Relaxed point defects in Ba3InScO5Cu2Te2 (Cmce)

Each is one defect in a periodic cell, named by the atoms that it adds and removes. Nearby atoms may have rearranged, and its site needn't be the most stable one. Unless it was free, the lattice is the bulk crystal's, which may come from another functional.

O in place of one Ba atom (Ba23Cu16In8O41Sc8Te16, charge -3, atomic moments summing to 0.7 μB), relaxed in r2SCAN:
112
Lattice="12.0574 0 0 0 0 12.0579 3.0144 -14.5724 0" pbc="T T T"
O 7.567 -9.557 0.037
O 10.501 -9.598 0.035
O 4.479 -9.505 0.04
O 13.561 -9.53 0.047
O 7.545 -5.004 0.008
O 10.584 -4.971 0.015
O 4.646 -5.26 0.079
O 1.417 -5.246 0.075
Cu 1.661 0.001 0.083
Cu 7.678 -0.015 0.054
Te 2.95 -13.064 1.422
Te 8.987 -13.054 1.435
Ba 12.03 -11.256 1.487
Ba 6.003 -11.213 1.494
Sc 9.04 -9.266 1.534
Sc 2.998 -9.236 1.547
Ba 6.002 -7.252 1.504
Ba 12.096 -7.247 1.493
In 3.032 -5.206 1.475
In 9.068 -5.217 1.508
Ba 6.032 -3.354 1.525
Ba 12.137 -3.334 1.529
O 9.076 -7.316 1.576
Te 3.09 -1.59 1.574
Te 9.113 -1.544 1.62
O 3 -7.316 1.651
Cu 1.416 -0.068 2.889
O 4.513 -9.582 3
O 7.537 -9.598 2.996
O 10.527 -9.639 2.996
O 13.529 -9.606 2.991
O 4.545 -4.983 3.05
O 10.562 -4.946 3.046
Cu 7.396 -0.026 2.957
O 1.539 -4.969 3.061
O 7.581 -4.982 3.058
Cu 4.626 -0.016 3.117
Cu 10.695 0.001 3.152
Te 5.961 -12.973 4.38
O 6.128 -7.354 4.421
O 11.939 -7.346 4.373
Te 11.992 -13.04 4.456
Ba 9.012 -11.254 4.472
Ba 2.981 -11.225 4.464
Sc 6.03 -9.288 4.476
Sc 12.027 -9.274 4.461
Ba 9.042 -7.265 4.543
Ba 3.023 -7.2 4.603
In 6.072 -5.262 4.57
In 12.05 -5.262 4.564
Ba 9.083 -3.306 4.614
Ba 3.045 -3.376 4.712
Te 6.086 -1.553 4.652
Te 12.157 -1.531 4.666
Cu 7.389 -14.563 5.869
O 4.543 -9.589 5.961
O 7.506 -9.578 5.973
O 13.504 -9.558 5.958
O 10.532 -9.534 5.959
O 1.484 -5.308 6.039
O 4.568 -5.274 6.044
Cu 10.414 -0.017 5.976
Cu 4.648 -14.474 6.1
O 7.575 -4.974 6.1
O 10.535 -5.011 6.098
Cu 10.691 -14.57 6.172
O 2.981 -3.321 7.321
Te 9.022 -12.983 7.456
Te 2.897 -12.94 7.462
Ba 6.005 -11.278 7.49
Ba 12.004 -11.202 7.493
In 2.997 -9.372 7.491
In 9.018 -9.314 7.495
O 3.038 -7.33 7.498
Ba 5.949 -7.287 7.573
Ba 12.12 -7.255 7.57
O 9.015 -7.225 7.583
Sc 9.045 -5.262 7.604
Ba 5.82 -3.37 7.649
Ba 12.313 -3.373 7.636
Sc 3.024 -5.291 7.663
Te 9.12 -1.558 7.653
Te 3.121 -1.034 7.839
O 4.527 -9.603 9.029
O 7.519 -9.611 9.022
O 10.519 -9.567 9.039
O 13.51 -9.555 9.03
O 1.426 -5.365 9.047
O 4.617 -5.339 9.047
Cu 7.402 -0.034 8.995
Cu 4.249 -14.392 9.104
O 7.548 -4.956 9.087
O 10.554 -4.976 9.083
Cu 10.694 -0.005 9.191
Cu 7.819 -14.304 9.363
Te 12.009 -13.007 10.473
Te 5.951 -12.911 10.543
Ba 2.968 -11.168 10.545
Ba 9.025 -11.226 10.539
Ba 9.035 -7.257 10.539
In 6.02 -9.346 10.576
In 12.031 -9.326 10.584
O 6.188 -7.278 10.569
O 11.879 -7.266 10.62
Ba 3.021 -7.077 10.563
Sc 6.013 -5.328 10.562
Sc 12.091 -5.324 10.568
Ba 9.069 -3.326 10.594
Te 12.194 -1.581 10.65
Te 6.053 -1.561 10.665
Cu 10.43 -0.093 11.903
Cu 4.368 -0.012 11.979

O in place of one Cu atom (Ba24Cu15In8O41Sc8Te16, charge -1), loosely relaxed in r2SCAN:
112
Lattice="12.0574 0 0 0 0 12.0579 3.0144 -14.5724 0" pbc="T T T"
O 7.594 -9.522 0.035
Cu 13.685 -14.506 0.056
O 10.551 -9.553 0.052
O 4.534 -9.502 0.059
O 13.618 -9.51 0.054
Cu 4.578 -0.029 0.144
Te 8.826 -1.487 1.252
Ba 5.982 -3.324 1.444
Te 9.131 -12.997 1.546
Ba 6.076 -11.227 1.54
Sc 9.076 -9.255 1.546
Ba 6.031 -7.253 1.513
O 9.07 -7.308 1.536
Ba 12.07 -7.215 1.533
In 3.004 -5.214 1.462
In 9.042 -5.215 1.46
Ba 11.995 -3.231 1.511
Te 2.927 -1.56 1.494
Te 3.123 -13.012 1.574
Ba 12.123 -11.239 1.557
Sc 3.041 -9.256 1.557
O 3.02 -7.309 1.558
Cu 13.275 -14.392 2.611
Cu 7.488 -14.568 2.877
O 7.589 -9.556 3.026
O 13.611 -9.551 3.045
O 4.562 -9.533 3.026
O 10.595 -9.544 3.024
O 4.548 -5.054 2.994
O 1.501 -5 3.004
O 7.553 -4.97 2.986
O 10.563 -5.013 3.017
Cu 7.599 -0.009 3.075
O 10.949 -1.613 3.297
Ba 9.107 -3.203 4.438
Te 6.145 -12.997 4.501
Ba 3.082 -11.249 4.533
Ba 9.124 -11.243 4.538
Sc 6.082 -9.265 4.494
Sc 12.097 -9.252 4.5
Ba 3.056 -7.285 4.52
O 6.095 -7.316 4.481
O 12.09 -7.312 4.499
Ba 9.075 -7.213 4.503
In 6.071 -5.224 4.536
Ba 3.05 -3.383 4.489
Te 5.976 -1.573 4.452
Te 12.215 -13.149 4.61
In 12.077 -5.218 4.565
Te 12.278 -1.522 4.79
Cu 10.424 -14.56 5.897
O 4.602 -9.524 6.011
O 7.56 -9.53 5.996
O 10.632 -9.537 6.012
O 13.578 -9.534 6.007
O 4.51 -5.068 6.048
O 7.579 -5.023 6.046
Cu 7.586 -14.567 6.083
Cu 4.608 -14.289 6.082
O 1.553 -5.077 6.08
O 10.52 -5.04 6.05
Cu 10.78 -0.015 6.253
Te 2.897 -1.554 7.44
Ba 6.113 -11.243 7.535
Ba 12.1 -11.234 7.536
In 3.055 -9.361 7.523
In 9.079 -9.333 7.503
Ba 6.048 -7.318 7.529
O 9.05 -7.251 7.548
Sc 9.034 -5.311 7.535
Ba 6.016 -3.343 7.495
Te 8.981 -1.525 7.482
Te 9.12 -13.039 7.587
O 3.057 -7.269 7.591
Ba 12.088 -7.328 7.558
Sc 3.022 -5.33 7.566
Ba 12.012 -3.413 7.601
Te 3.108 -12.915 7.67
Cu 7.395 -14.554 8.894
Cu 13.488 -14.518 8.931
O 10.58 -9.549 9.042
O 1.496 -5.065 9.048
O 4.512 -4.98 9.03
O 7.512 -5.019 9.005
O 4.562 -9.58 9.054
O 7.583 -9.544 9.058
O 13.594 -9.534 9.07
O 10.525 -5.057 9.056
Cu 1.647 -0.004 9.166
Cu 7.659 -0.004 9.16
Te 5.899 -1.51 10.427
O 6.024 -7.251 10.487
Ba 9.054 -7.303 10.536
Sc 6.019 -5.312 10.496
Sc 12.046 -5.324 10.547
Ba 2.964 -3.336 10.527
Ba 8.999 -3.345 10.481
Te 11.997 -1.5 10.48
Te 6.121 -13.008 10.617
Te 12.134 -12.962 10.589
Ba 3.068 -11.23 10.637
Ba 9.089 -11.238 10.579
In 12.079 -9.351 10.603
In 6.057 -9.335 10.588
Ba 3.022 -7.312 10.554
O 12.026 -7.262 10.555
Cu 10.372 -14.477 11.82
Cu 4.47 -14.559 12.005
O 1.469 -5.058 12.018
O 4.53 -5.055 11.991
O 7.496 -5.045 11.998
O 10.558 -4.999 12.013

O in place of one Cu atom (Ba24Cu15In8O41Sc8Te16, charge -3), relaxed in r2SCAN:
112
Lattice="12.0574 0 0 0 0 12.0579 3.0144 -14.5724 0" pbc="T T T"
O 4.551 -9.59 0.048
O 7.594 -9.617 0.026
O 10.547 -9.59 0.032
O 13.628 -9.531 0.04
Cu 13.699 -14.565 0.099
Cu 4.572 -0.02 0.16
Te 8.834 -1.478 1.287
O 3.18 -7.361 1.4
O 8.928 -7.35 1.367
In 3.053 -5.261 1.39
In 8.975 -5.248 1.389
Ba 6.071 -11.261 1.527
Sc 3.067 -9.282 1.538
Sc 9.062 -9.269 1.519
Ba 6.031 -7.28 1.539
Ba 5.965 -3.301 1.47
Te 2.907 -1.538 1.517
Te 3.104 -13.011 1.584
Te 9.149 -13.002 1.569
Ba 12.128 -11.2 1.561
Ba 12.065 -7.139 1.567
Ba 11.99 -3.3 1.592
Cu 13.288 -14.414 2.675
Cu 7.5 -14.57 2.88
O 1.616 -5.243 2.869
O 10.429 -5.211 2.869
O 4.576 -9.564 3.018
O 7.581 -9.56 3.007
O 10.597 -9.472 3.01
O 13.619 -9.492 3.037
O 4.559 -5.044 2.996
O 7.521 -4.961 2.996
Cu 7.6 -0.022 3.148
O 11.039 -1.582 3.389
Ba 9.194 -3.268 4.433
Te 6.204 -12.916 4.491
Ba 3.077 -11.237 4.528
Ba 9.148 -11.168 4.538
Sc 6.082 -9.269 4.493
Sc 12.101 -9.159 4.491
O 6.074 -7.325 4.486
Ba 2.978 -7.209 4.495
O 12.08 -7.234 4.481
Ba 9.12 -7.132 4.493
In 6.052 -5.223 4.541
In 12.057 -4.998 4.536
Ba 2.921 -3.465 4.487
Te 5.943 -1.575 4.468
Te 12.176 -13.072 4.599
Te 0.276 -1.253 4.884
Cu 10.427 -14.566 5.883
O 4.614 -9.564 6.014
O 7.561 -9.531 6.009
O 10.632 -9.453 6.022
O 13.584 -9.479 6.007
Cu 7.581 -14.542 6.085
O 4.515 -5.06 6.065
O 7.539 -5.031 6.07
Cu 4.803 -14.105 6.197
O 1.652 -5.303 6.171
O 10.408 -5.296 6.165
Cu 13.691 -14.474 6.275
Te 2.893 -1.546 7.42
Ba 6.124 -11.236 7.543
Ba 12.104 -11.193 7.528
In 3.071 -9.38 7.531
In 9.074 -9.327 7.522
Ba 6.044 -7.331 7.506
Ba 12.076 -7.236 7.457
Ba 12.016 -3.486 7.47
Ba 6.001 -3.335 7.507
Te 8.972 -1.52 7.478
Te 9.135 -13.023 7.573
Sc 3.058 -5.377 7.6
Sc 8.984 -5.34 7.581
Te 3.099 -12.855 7.661
O 3.188 -7.314 7.716
O 8.894 -7.279 7.721
Cu 7.399 -14.563 8.858
Cu 13.492 -14.506 8.91
O 1.5 -5.05 9.04
O 7.477 -4.945 9.049
Cu 4.648 -14.562 9.117
O 4.577 -9.633 9.071
O 7.586 -9.621 9.078
O 10.575 -9.593 9.052
O 13.607 -9.561 9.08
O 10.509 -5.034 9.055
O 4.527 -4.935 9.063
Cu 7.656 0.001 9.172
Te 5.885 -1.496 10.439
Te 11.996 -1.502 10.449
O 6.034 -7.264 10.505
Ba 9.073 -7.334 10.535
O 12.016 -7.261 10.537
Sc 6.012 -5.307 10.494
Sc 12.039 -5.314 10.521
Ba 2.956 -3.322 10.519
Ba 9.015 -3.32 10.483
Te 6.115 -13.034 10.604
Te 12.15 -12.973 10.589
Ba 3.07 -11.26 10.641
Ba 9.09 -11.286 10.577
In 6.067 -9.354 10.591
In 12.083 -9.339 10.595
Ba 3.004 -7.345 10.555
Cu 10.38 -14.49 11.828
Cu 4.455 -14.566 12.008
O 1.473 -5.046 11.96
O 4.549 -4.995 11.976
O 7.461 -4.985 11.986
O 10.556 -4.981 11.967

O in place of one Sc atom (Ba24Cu16In8O41Sc7Te16, charge -3), relaxed in r2SCAN:
112
Lattice="12.0574 0 0 0 0 12.0579 3.0144 -14.5724 0" pbc="T T T"
O 7.595 -9.624 0.049
O 7.527 -4.982 0.023
O 10.533 -4.96 0.019
O 10.531 -9.657 0.056
O 4.522 -9.6 0.062
O 13.58 -9.622 0.064
Cu 10.502 -0.022 0.063
Te 3.07 -13.091 1.51
Te 9.06 -13.149 1.491
Ba 6.052 -11.257 1.517
Ba 12.075 -11.302 1.521
Sc 3.021 -9.256 1.534
Sc 9.061 -9.3 1.542
O 3.007 -7.337 1.526
Ba 5.955 -7.302 1.5
Ba 12.128 -7.315 1.499
In 9.035 -5.269 1.488
In 3.001 -5.244 1.464
Ba 5.979 -3.345 1.49
Ba 12.069 -3.333 1.498
Te 2.992 -1.622 1.512
Te 8.992 -1.594 1.498
O 9.071 -7.357 1.567
Cu 10.507 -0.01 2.942
O 7.572 -9.66 3.007
O 10.557 -9.682 2.998
O 4.554 -9.601 2.988
O 13.553 -9.621 2.988
O 1.484 -5.011 2.971
O 4.523 -5.023 2.97
O 7.555 -4.962 3.004
O 10.507 -4.945 3.011
Cu 4.473 -0.035 3.046
Cu 1.578 -0.077 3.078
Cu 7.59 -0.034 3.079
O 6.168 -7.387 4.386
O 11.931 -7.385 4.37
Te 6.051 -12.983 4.512
Ba 9.078 -11.279 4.497
Ba 3.021 -11.198 4.469
Sc 6.06 -9.31 4.477
Sc 12.049 -9.307 4.47
In 6.095 -5.288 4.479
In 11.97 -5.286 4.478
Te 6.015 -1.619 4.502
Te 11.999 -1.576 4.51
Te 12.106 -13.061 4.561
Ba 9.041 -7.32 4.599
Ba 9.029 -3.336 4.586
Ba 3.014 -7.098 4.777
Ba 2.994 -3.486 4.775
Cu 4.272 -14.413 5.802
Cu 7.756 -14.47 5.886
O 1.37 -5.192 5.907
O 4.633 -5.194 5.902
O 4.591 -9.623 5.966
O 7.555 -9.615 5.97
O 10.564 -9.596 5.971
O 13.527 -9.603 5.958
Cu 7.488 -0.018 5.982
O 7.583 -5.027 6.07
O 10.48 -5.032 6.067
Cu 10.605 -0.02 6.163
Te 9.109 -12.975 7.548
Te 3.025 -12.898 7.545
Ba 6.079 -11.201 7.531
Ba 12.053 -11.196 7.525
In 3.03 -9.421 7.489
In 9.057 -9.333 7.509
O 3.025 -7.398 7.52
Ba 5.745 -7.125 7.53
Ba 12.358 -7.124 7.535
Ba 5.764 -3.502 7.545
Ba 12.268 -3.5 7.547
O 2.987 -2.9 7.54
Te 2.965 -0.93 7.492
O 9.036 -7.272 7.571
Sc 9.033 -5.326 7.573
Te 8.986 -1.548 7.552
Cu 10.598 -0.005 8.913
O 4.556 -9.62 9.063
O 7.583 -9.637 9.078
O 10.536 -9.628 9.073
O 13.559 -9.597 9.069
O 7.556 -5.026 9.071
O 10.502 -5.024 9.077
Cu 7.481 -0.024 9.104
Cu 4.35 -14.468 9.248
Cu 7.66 -14.468 9.175
O 1.308 -5.18 9.2
O 4.689 -5.177 9.2
Ba 3.016 -7.118 10.224
Ba 2.991 -3.519 10.27
Te 12.114 -13.043 10.516
Ba 9.041 -7.369 10.477
Ba 9.02 -3.361 10.517
Te 5.979 -1.616 10.543
Te 6.038 -12.951 10.577
Ba 9.069 -11.282 10.586
Ba 3.021 -11.204 10.599
In 6.052 -9.377 10.598
In 12.059 -9.372 10.6
Sc 6.084 -5.359 10.583
Sc 11.976 -5.36 10.592
Te 12.003 -1.558 10.554
O 6.155 -7.314 10.657
O 11.922 -7.314 10.679
Cu 7.581 -0.029 11.929
O 1.451 -5.027 12.044
O 4.551 -5.041 12.041
Cu 4.411 -0.086 12.017
Cu 1.57 -0.049 12.004

O in place of one Sc atom (Ba24Cu16In8O41Sc7Te16, charge -5), loosely relaxed in r2SCAN:
112
Lattice="12.0574 0 0 0 0 12.0579 3.0144 -14.5724 0" pbc="T T T"
O 7.612 -9.63 0.046
O 7.541 -4.945 0.043
O 10.536 -4.877 0.041
O 10.524 -9.713 0.062
O 4.509 -9.567 0.055
O 13.569 -9.61 0.063
Cu 10.42 -0.013 0.055
Te 3.057 -13.078 1.465
Te 9.053 -13.14 1.485
Ba 12.071 -11.319 1.506
Ba 6.047 -11.228 1.506
Sc 9.067 -9.295 1.532
Sc 3.012 -9.244 1.518
O 2.998 -7.325 1.521
Ba 5.93 -7.301 1.499
Ba 12.155 -7.29 1.508
In 9.05 -5.252 1.498
In 3.006 -5.217 1.459
Ba 5.971 -3.336 1.501
Ba 12.094 -3.298 1.502
Te 2.994 -1.578 1.534
O 9.113 -7.344 1.579
Te 9.001 -1.574 1.566
O 7.584 -9.663 2.989
O 10.552 -9.73 2.98
O 4.542 -9.569 2.967
O 13.536 -9.607 2.963
O 4.55 -5.05 2.957
O 1.474 -5.024 2.961
O 7.576 -4.917 3.007
O 10.509 -4.86 3.009
Cu 10.589 -0.013 2.969
Cu 7.493 -0.051 3.144
Cu 1.532 -0.015 3.099
Cu 4.504 -0.033 3.071
O 6.235 -7.414 4.338
O 11.831 -7.394 4.275
Te 6.049 -12.896 4.422
Ba 3.01 -11.186 4.428
Sc 12.025 -9.304 4.438
Te 12.103 -13.076 4.541
Ba 9.07 -11.292 4.472
Sc 6.068 -9.334 4.463
In 6.131 -5.313 4.46
In 11.945 -5.3 4.456
Ba 9.035 -7.332 4.622
Ba 9.034 -3.32 4.628
Te 5.983 -1.62 4.579
Te 12.055 -1.557 4.561
Ba 3.022 -7.13 4.756
Ba 3.003 -3.525 4.997
Cu 4.324 -14.275 5.802
Cu 7.727 -14.384 5.877
O 4.591 -9.644 5.933
O 10.539 -9.562 5.943
O 13.501 -9.577 5.919
O 1.332 -5.347 5.865
O 4.683 -5.349 5.863
O 7.545 -9.634 5.951
Cu 7.483 -0.009 6.041
O 7.594 -5.026 6.068
O 10.479 -5.045 6.068
Cu 10.661 -0.01 6.147
Te 9.137 -12.885 7.518
Te 2.964 -12.761 7.507
Ba 6.068 -11.336 7.502
Ba 12.028 -11.136 7.509
In 3.028 -9.472 7.469
In 9.028 -9.357 7.495
O 3.031 -7.453 7.496
Ba 5.758 -7.183 7.52
Ba 12.349 -7.161 7.52
O 3.012 -3.528 7.545
O 8.987 -7.283 7.553
Sc 9.032 -5.322 7.582
Ba 5.586 -3.557 7.566
Ba 12.487 -3.549 7.57
Te 9.027 -1.519 7.564
Te 2.938 -0.662 7.555
Cu 13.675 -14.535 8.913
Cu 7.441 -0.008 9.039
O 7.573 -9.66 9.059
O 4.557 -9.629 9.056
O 10.515 -9.574 9.073
O 13.524 -9.541 9.082
O 10.491 -5.057 9.106
O 7.574 -5.043 9.102
Cu 7.745 -14.367 9.191
O 1.282 -5.366 9.242
O 4.728 -5.358 9.236
Cu 4.265 -14.287 9.253
Ba 3.002 -3.557 10.085
Ba 3.029 -7.157 10.214
Ba 9.028 -7.379 10.446
Te 12.097 -13.024 10.48
Ba 9.029 -3.349 10.522
Te 6.036 -12.852 10.581
Ba 9.077 -11.285 10.58
Ba 3.003 -11.176 10.594
In 6.057 -9.408 10.586
In 12.033 -9.365 10.614
Sc 6.117 -5.402 10.609
Sc 11.95 -5.387 10.624
Te 5.996 -1.552 10.571
Te 12.023 -1.505 10.567
O 6.239 -7.354 10.74
O 11.797 -7.329 10.825
O 4.575 -5.047 12.049
Cu 1.647 -0.007 11.954
Cu 4.378 -0.026 12.002
Cu 7.662 -0.011 12.001
O 1.439 -5.022 12.054

O in place of one In atom (Ba24Cu16In7O41Sc8Te16, charge -3), loosely relaxed in r2SCAN:
112
Lattice="12.0574 0 0 0 0 12.0579 3.0144 -14.5724 0" pbc="T T T"
O 4.52 -9.582 0.019
O 7.598 -9.62 0.012
O 10.509 -9.604 0.01
O 13.58 -9.553 0.009
Cu 10.605 -0.04 0.134
Te 9.12 -12.995 1.497
Te 3.011 -12.905 1.502
Ba 6.073 -11.195 1.525
Ba 12.054 -11.186 1.517
Sc 3.026 -9.343 1.545
Sc 9.052 -9.261 1.53
O 3.025 -7.466 1.533
O 9.031 -7.338 1.508
Ba 5.775 -7.094 1.522
Ba 12.324 -7.102 1.526
In 9.033 -5.242 1.459
Ba 5.744 -3.51 1.497
Ba 12.301 -3.516 1.49
O 2.986 -2.933 1.499
Te 9.004 -1.609 1.497
Te 2.985 -0.959 1.543
Cu 10.606 -0.023 2.877
O 4.557 -9.585 3.036
O 7.574 -9.608 3.036
O 10.538 -9.596 3.036
O 13.55 -9.571 3.044
O 7.55 -5.027 3.002
O 10.513 -5.033 3.009
Cu 7.512 -0.075 3.054
Cu 7.757 -14.454 3.166
Cu 4.29 -14.442 3.189
O 1.373 -5.202 3.162
O 4.631 -5.198 3.165
Ba 3.015 -7.109 4.286
Ba 2.996 -3.49 4.29
Ba 9.042 -7.284 4.437
Te 12.11 -13.077 4.48
Te 6.048 -12.975 4.523
Ba 9.07 -11.272 4.512
Ba 3.021 -11.192 4.539
Sc 6.059 -9.301 4.512
Sc 12.046 -9.297 4.517
Ba 9.028 -3.348 4.486
Te 6.013 -1.633 4.535
Te 12.007 -1.592 4.519
O 6.159 -7.377 4.627
In 6.076 -5.275 4.617
In 11.992 -5.28 4.62
O 11.934 -7.379 4.656
Cu 1.537 -0.021 5.93
O 10.582 -9.671 6.01
O 4.576 -9.593 6.019
O 7.539 -9.641 6.001
O 13.52 -9.624 6.024
Cu 4.474 -0.071 5.987
Cu 7.57 -0.02 5.969
O 1.513 -5.015 6.109
O 4.494 -5.037 6.11
O 7.58 -4.993 6.067
O 10.489 -4.977 6.063
Cu 10.573 -0.016 6.091
Te 3.079 -13.052 7.535
Te 9.044 -13.113 7.531
Ba 6.05 -11.273 7.521
Ba 12.064 -11.334 7.526
In 9.057 -9.363 7.501
In 3.017 -9.326 7.505
Ba 12.12 -7.356 7.541
O 2.996 -7.264 7.546
Ba 5.957 -7.342 7.546
Ba 5.988 -3.361 7.55
Te 2.976 -1.58 7.535
Te 9.023 -1.568 7.536
O 9.069 -7.282 7.551
Sc 2.999 -5.315 7.575
Sc 9.039 -5.326 7.56
Ba 12.07 -3.35 7.557
O 10.555 -9.683 9.023
O 4.55 -9.616 9.013
O 7.564 -9.645 9.036
O 13.538 -9.638 9.009
O 1.473 -5.023 9.025
O 4.529 -5.035 9.024
O 7.562 -4.969 8.986
O 10.501 -4.945 8.991
Cu 10.584 -0.017 8.988
Cu 7.524 -0.067 9.106
Cu 1.552 -0.042 9.135
Cu 4.45 -0.021 9.085
O 6.156 -7.312 10.409
O 11.909 -7.306 10.383
Te 6.035 -12.936 10.539
Ba 9.073 -11.286 10.547
Ba 3.012 -11.2 10.53
Sc 6.071 -5.358 10.472
Sc 11.991 -5.354 10.469
Ba 9.029 -3.354 10.543
Te 5.979 -1.615 10.55
Te 12.103 -13.083 10.574
In 6.048 -9.37 10.573
In 12.048 -9.359 10.565
Ba 9.033 -7.341 10.601
Te 12.035 -1.581 10.572
Ba 3.019 -7.117 10.837
Ba 2.988 -3.526 10.795
Cu 7.676 -14.474 11.912
Cu 4.36 -14.445 11.901
O 1.316 -5.205 11.883
O 4.685 -5.194 11.878
O 7.53 -5.035 11.988
O 10.528 -5.038 11.986
Cu 7.503 -0.048 12.016

O in place of one In atom (Ba24Cu16In7O41Sc8Te16, charge -5), loosely relaxed in r2SCAN:
112
Lattice="12.0574 0 0 0 0 12.0579 3.0144 -14.5724 0" pbc="T T T"
O 4.533 -9.586 0.027
O 7.599 -9.646 0.033
O 10.51 -9.558 0.011
Cu 10.63 -0.015 0.158
Te 9.178 -12.92 1.528
Te 2.943 -12.805 1.523
Ba 6.07 -11.335 1.541
Ba 12.051 -11.13 1.532
Sc 9.031 -9.272 1.543
O 8.978 -7.344 1.52
Ba 5.811 -7.127 1.532
Ba 12.326 -7.118 1.531
In 9.034 -5.232 1.453
O 2.991 -3.528 1.492
Ba 5.551 -3.537 1.463
Ba 12.498 -3.533 1.472
Te 8.979 -1.567 1.48
Te 2.949 -0.69 1.498
Sc 3.049 -9.349 1.559
O 3.047 -7.485 1.553
Cu 10.603 -0.007 2.853
O 7.576 -9.638 3.047
O 7.562 -5.027 3.009
O 10.504 -5.049 3.012
O 4.567 -9.602 3.054
O 10.533 -9.565 3.061
O 13.548 -9.538 3.07
Cu 7.488 -0.044 3.067
Cu 7.727 -14.361 3.169
Cu 4.307 -14.3 3.242
O 1.333 -5.335 3.2
O 4.677 -5.326 3.203
Ba 2.986 -3.499 4.069
Ba 3.029 -7.122 4.313
Ba 9.043 -7.274 4.421
Te 12.121 -13.069 4.498
Ba 9.08 -11.279 4.541
Sc 6.08 -9.323 4.519
Sc 12.036 -9.29 4.544
Ba 9.023 -3.334 4.451
Te 5.974 -1.637 4.486
Te 12.017 -1.572 4.458
Te 6.055 -12.904 4.63
Ba 3.018 -11.177 4.564
In 6.102 -5.301 4.634
In 11.972 -5.285 4.639
O 6.233 -7.406 4.668
O 11.861 -7.386 4.733
Cu 1.475 -0.015 5.899
Cu 7.49 -0.011 5.892
O 10.595 -9.71 6.032
O 4.575 -9.562 6.038
O 7.56 -9.649 6.019
O 13.522 -9.614 6.04
Cu 4.495 -0.078 5.981
O 4.517 -5.076 6.126
O 1.496 -5.032 6.122
O 7.592 -4.966 6.07
O 10.478 -4.931 6.063
Cu 10.605 -0.035 6.085
Ba 12.076 -11.347 7.534
Ba 6.064 -11.248 7.539
In 9.076 -9.355 7.513
In 3.013 -9.317 7.519
Ba 5.942 -7.341 7.538
O 9.105 -7.274 7.544
Ba 12.135 -7.341 7.523
Ba 5.963 -3.356 7.542
Ba 12.08 -3.323 7.54
Te 2.964 -1.562 7.507
Te 8.997 -1.556 7.484
Te 3.083 -13.058 7.563
Te 9.054 -13.132 7.56
O 2.98 -7.258 7.564
Sc 2.996 -5.301 7.579
Sc 9.044 -5.31 7.553
Cu 13.509 -14.569 8.96
O 7.593 -9.653 9.042
O 10.567 -9.742 9.018
O 4.546 -9.587 9.022
O 13.543 -9.645 9.014
O 1.459 -5.012 9.014
O 4.547 -5.05 9.018
O 7.569 -4.945 8.969
O 10.494 -4.883 8.972
Cu 7.617 -0.07 9.134
Cu 4.383 -0.009 9.088
Cu 1.624 -0.02 9.18
O 6.235 -7.35 10.345
O 11.812 -7.318 10.252
Sc 6.1 -5.397 10.445
Sc 11.967 -5.376 10.429
Te 6.049 -12.849 10.522
Ba 3.013 -11.184 10.541
Ba 9.022 -3.342 10.546
Te 5.966 -1.579 10.53
Te 12.02 -1.526 10.548
Te 12.116 -13.048 10.606
Ba 9.087 -11.287 10.557
In 6.067 -9.4 10.586
In 12.041 -9.344 10.551
Ba 9.033 -7.338 10.632
Ba 3.035 -7.142 10.837
Ba 2.999 -3.555 10.969
Cu 4.286 -14.29 11.837
O 1.279 -5.366 11.836
O 4.728 -5.353 11.839
Cu 7.745 -14.384 11.913
O 7.551 -5.058 11.957
O 10.512 -5.073 11.954
Cu 7.467 -0.008 12.011
O 13.571 -9.507 12.057
